Relaxed surfaces of MoKPb14S16 (I4/mmm)

Miller indices refer to the conventional cell with roughly a = 8.3 Å, c = 23.7 Å. A slab's termination, or an adsorbate's site, needn't be the most stable one. Unless it was free, the lattice is the bulk crystal's, which may come from another functional.

A (001) slab (1 K, 1 Mo, 14 Pb and 16 S atoms, net moment 3 μB), relaxed in r2SCAN+rVV10 with the first 16 atoms held:
32
Lattice="8.3525 0 0 0 8.3525 0 0 0 24.5809" pbc="T T F"
S 4.176 4.176 10.692
S 4.176 0 10.798
Pb 2.066 2.066 10.817
Pb 6.286 2.066 10.817
S 0 4.176 10.798
Pb 2.066 6.286 10.817
Pb 6.286 6.286 10.817
S 0 0 11.171
Mo 0 0 13.747
Pb 4.176 0 13.747
S 1.836 1.836 13.747
S 6.517 1.836 13.747
Pb 0 4.176 13.747
K 4.176 4.176 13.747
S 1.836 6.517 13.747
S 6.517 6.517 13.747
Pb 4.176 0 7.999
S 2.063 2.063 8.015
S 6.29 2.063 8.015
Pb 0 4.176 7.999
Pb 4.176 4.176 7.964
S 2.063 6.29 8.015
S 6.29 6.29 8.015
Pb 0 0 8.131
S 0 0 16.206
S 4.176 0 16.519
Pb 2.095 2.095 16.536
Pb 6.258 2.095 16.536
S 0 4.176 16.519
Pb 2.095 6.258 16.536
Pb 6.258 6.258 16.536
S 4.176 4.176 16.652

A (001) slab (1 K, 1 Mo, 14 Pb and 16 S atoms, net moment 3 μB), relaxed in r2SCAN+rVV10 with the first 16 atoms held:
32
Lattice="8.3525 0 0 0 8.3525 0 0 0 24.8037" pbc="T T F"
S 0 0 10.355
S 4.176 0 10.729
Pb 2.066 2.066 10.71
Pb 6.286 2.066 10.71
S 0 4.176 10.729
Pb 2.066 6.286 10.71
Pb 6.286 6.286 10.71
S 4.176 4.176 10.834
Pb 4.176 4.176 13.632
Pb 0 0 13.747
Pb 4.176 0 13.689
S 2.088 2.088 13.689
S 6.264 2.088 13.689
Pb 0 4.176 13.689
S 2.088 6.264 13.689
S 6.264 6.264 13.689
K 4.176 4.176 7.623
Pb 4.176 0 7.927
S 1.809 1.809 7.887
S 6.543 1.809 7.887
Pb 0 4.176 7.927
S 1.809 6.543 7.887
S 6.543 6.543 7.887
Mo 0 0 8.015
S 0 0 16.404
S 4.176 0 16.473
Pb 2.117 2.117 16.49
Pb 6.236 2.117 16.49
S 0 4.176 16.473
Pb 2.117 6.236 16.49
Pb 6.236 6.236 16.49
S 4.176 4.176 16.558

A (110) slab (2 K, 2 Mo, 28 Pb and 32 S atoms, net moment 6 μB), relaxed in r2SCAN+rVV10 with the first 32 atoms held:
64
Lattice="11.8123 0 0 -5.9061 11.8189 0 0 0 24.7762" pbc="T T F"
K 0 0 11.09
S 3.31 0 11.09
Mo 5.906 0 11.09
S 8.502 0 11.09
S 5.906 2.575 11.09
Pb 2.984 2.93 11.09
Pb 8.828 2.93 11.09
S 0 3.054 11.09
S -2.953 5.909 11.09
Pb 0 5.852 11.09
S 2.953 5.909 11.09
Pb 5.906 5.967 11.09
S 5.906 8.765 11.09
Pb -2.922 8.889 11.09
Pb 2.922 8.889 11.09
S 0 9.244 11.09
S 5.906 0 13.686
Pb 2.953 0 14.043
Pb 8.859 0 14.043
S 2.953 2.949 14.043
Pb 5.906 2.93 14.012
S 8.859 2.949 14.043
Pb -2.953 5.909 14.043
S 0 5.909 14.043
Pb 2.953 5.909 14.043
S 5.906 5.909 14.043
S -2.953 8.87 14.043
Pb 0 8.889 14.012
S 2.953 8.87 14.043
Pb 0 2.93 14.074
Pb 5.906 8.889 14.074
S 0 0 14.4
S 0 0 8.153
Pb 2.947 0 8.3
Pb 8.865 0 8.3
Pb 0 2.899 8.276
Pb 5.906 2.923 8.307
S 2.95 2.95 8.311
S 8.862 2.95 8.311
Pb -2.953 5.909 8.289
Pb 2.953 5.909 8.289
S 5.906 5.868 8.327
S 0 5.951 8.327
S -2.956 8.869 8.311
Pb 0 8.896 8.307
S 2.956 8.869 8.311
Pb 5.906 8.92 8.276
S 5.906 0 8.613
Mo 0 0 16.733
Pb 2.891 2.931 16.848
Pb 8.921 2.931 16.848
S 5.906 3.048 16.833
Pb 5.906 5.784 16.843
S -2.953 5.909 16.833
S 2.953 5.909 16.833
Pb 0 6.035 16.843
S 0 8.771 16.833
Pb -3.015 8.888 16.848
Pb 3.015 8.888 16.848
S 2.551 0 16.871
S 9.261 0 16.871
S 0 2.533 16.882
S 5.906 9.286 16.882
K 5.906 0 17.095

A (112) slab (2 K, 2 Mo, 28 Pb and 32 S atoms, net moment 6 μB), relaxed in r2SCAN+rVV10 with the first 24 atoms held:
64
Lattice="11.8123 0 0 0 13.2125 0 0 0 26.1264" pbc="T T F"
S 0 2.304 11.573
Pb 2.922 2.621 11.731
Pb 8.89 2.621 11.731
Pb 0 9.286 11.726
S 2.953 9.255 11.745
S 8.859 9.255 11.745
S 5.906 2.732 11.787
Pb 5.906 9.258 11.781
S 0 12.052 12.744
Pb 5.906 5.235 13.038
Pb 0 5.337 13.089
S 2.953 5.286 13.063
S 8.859 5.286 13.063
Pb 2.953 11.892 13.063
Pb 8.859 11.892 13.063
S 5.906 11.733 13.383
Pb 0 1.315 14.345
S 0 7.84 14.339
S 2.953 1.318 14.381
Pb 5.906 1.287 14.401
S 8.859 1.318 14.381
Pb 2.984 7.952 14.395
Pb 8.828 7.952 14.395
S 5.906 8.269 14.554
S 3.054 7.945 7.869
Pb 5.675 8.006 7.887
Pb 2.577 1.27 8.01
S 11.806 1.067 8.219
Pb 11.67 3.664 9.14
S 2.885 3.766 9.124
S 5.877 10.349 9.19
Pb 2.909 10.371 9.165
Pb 5.968 3.907 9.259
S 8.799 3.918 9.275
Pb 9.098 10.623 9.315
S 0.023 10.876 9.419
S 5.856 6.442 10.186
Pb 2.794 6.514 10.197
S 2.606 0.054 10.415
K 5.947 13.134 10.408
Pb 8.954 6.403 10.477
S 9.213 13.058 10.463
Mo 0.002 13.154 10.458
S 11.779 6.539 10.579
S 5.873 4.033 15.547
Pb 3.048 4.169 15.65
S 8.512 10.518 15.711
Mo 5.908 10.63 15.669
K 0.041 10.651 15.718
S 3.306 10.727 15.663
Pb 8.701 4.059 15.93
S 11.762 4.131 15.94
S 5.929 12.909 16.708
Pb 3.192 13.162 16.811
S 11.783 0.223 16.937
Pb 0.062 6.665 16.867
S 2.893 6.655 16.851
Pb 8.816 0.202 16.962
S 8.791 6.806 17.002
Pb 5.764 6.908 16.986
S 5.9 9.506 17.907
Pb 8.484 9.303 18.116
Pb 11.581 2.567 18.239
S 8.96 2.627 18.257

A (211) slab (3 K, 3 Mo, 42 Pb and 48 S atoms, net moment 9 μB), relaxed in r2SCAN+rVV10 with the first 35 atoms held:
96
Lattice="13.2125 0 0 5.2921 16.9142 0 0 0 26.5172" pbc="T T F"
Pb 13.167 14.415 11.349
Pb 3.966 5.982 11.358
S 6.453 14.738 11.47
S 6.615 7.222 11.82
Pb 13.193 7.22 11.786
Pb 9.219 15.692 11.825
S 16.201 15.836 11.878
Mo 0 0 12.28
S 6.606 0 12.28
S 2.646 8.457 12.28
Pb 9.252 8.457 12.28
S 2.304 1.079 12.682
Pb 9.286 1.222 12.736
S 11.89 9.692 12.741
Pb 5.311 9.694 12.775
S 12.052 2.176 13.091
Pb 5.337 2.499 13.212
Pb 14.538 10.932 13.203
S 7.932 10.808 13.537
S 7.84 3.671 13.648
Pb 1.315 3.676 13.65
Pb 10.553 12.149 13.689
S 3.975 12.173 13.665
S 3.966 4.951 14.125
K 10.572 4.951 14.125
Pb 6.612 13.408 14.125
S 13.218 13.408 14.125
Pb 6.618 6.225 14.6
S 13.305 6.23 14.602
S 9.25 14.643 14.585
Pb 15.884 14.667 14.561
S 5.292 16.008 14.713
Pb 2.595 7.402 15.039
Pb 11.898 15.883 15.048
S 9.093 7.725 15.159
S 11.628 4.988 7.945
Pb 14.191 5.835 8.184
S 17.198 14.285 8.286
Pb 10.733 14.491 8.316
S 8.355 6.008 8.354
S 4.038 6.998 8.826
Pb 6.347 15.443 8.808
S 13.137 15.477 8.756
Mo 10.53 6.931 9.01
Pb 6.658 8.033 9.066
S 12.877 8.03 9.097
Pb 15.912 16.515 9.149
S 9.379 16.652 9.173
Pb 6.659 1.014 9.608
S 9.473 9.188 9.609
Pb 16.06 9.316 9.571
S 13.213 0.79 9.889
Pb 2.652 2.191 10.127
Pb 11.913 10.587 10.074
S 9.243 2.224 10.19
Pb 11.778 3.523 10.226
S 5.171 10.632 10.188
K 7.912 11.853 10.415
S 5.178 3.407 10.657
Pb 7.913 4.709 10.679
S 14.506 4.755 10.72
S 14.48 11.947 10.682
Pb 17.085 13.096 10.729
S 10.636 13.265 10.76
S 10.568 5.993 11.219
Pb 2.596 0.251 15.598
Pb 11.827 8.725 15.616
S 9.204 0.2 15.705
S 5.591 8.881 15.738
Pb 11.96 1.61 15.823
Mo 7.971 9.951 15.946
S 5.261 1.396 16.194
S 14.589 9.938 16.214
S 10.287 11.019 16.223
S 1.374 2.762 16.292
Pb 8.057 2.905 16.341
Pb 4.089 11.225 16.261
S 6.822 12.141 16.713
Pb 13.218 12.434 16.738
Pb 3.927 4.064 16.762
S 10.575 3.841 16.866
Pb 13.131 5.232 17.233
Pb 9.168 13.56 17.185
S 6.588 5.411 17.367
S 15.62 13.739 17.363
S 2.571 6.469 17.73
Pb 9.228 6.717 17.74
K 5.338 14.75 17.779
S 11.935 14.983 17.853
Pb 14.406 15.999 18.143
S 12.037 7.687 18.207
Pb 5.644 7.829 18.242
S 8.061 16.029 18.175
S 8.018 9.084 18.279
Pb 5.102 0.233 18.615
Pb 14.471 8.633 18.62
